Relaxed point defects in LaNi3 (R-3m)

Each is one defect in a periodic cell, named by the atoms that it adds and removes. Nearby atoms may have rearranged, and its site needn't be the most stable one. Unless it was free, the lattice is the bulk crystal's, which may come from another functional.

One interstitial H atom (HLa3Ni9), relaxed in r2SCAN with the lattice free:
13
Lattice="2.5082 4.3444 0 2.5082 -4.3444 0 0 11.5851 -8.4374" pbc="T T T"
La 2.504 7.23 -8.411
Ni 1.29 9.425 -6.45
Ni 3.718 9.425 -6.45
Ni 2.504 11.528 -6.45
H 2.504 4.333 -5.768
La 2.504 7.23 -4.916
Ni 5.013 5.781 -4.214
La 2.504 4.333 -3.368
Ni 2.504 -0.003 -2.032
Ni 1.258 2.157 -2.032
Ni 3.751 2.157 -2.032
Ni 2.504 -1.459 -0.051
Ni 2.504 1.437 -0.019
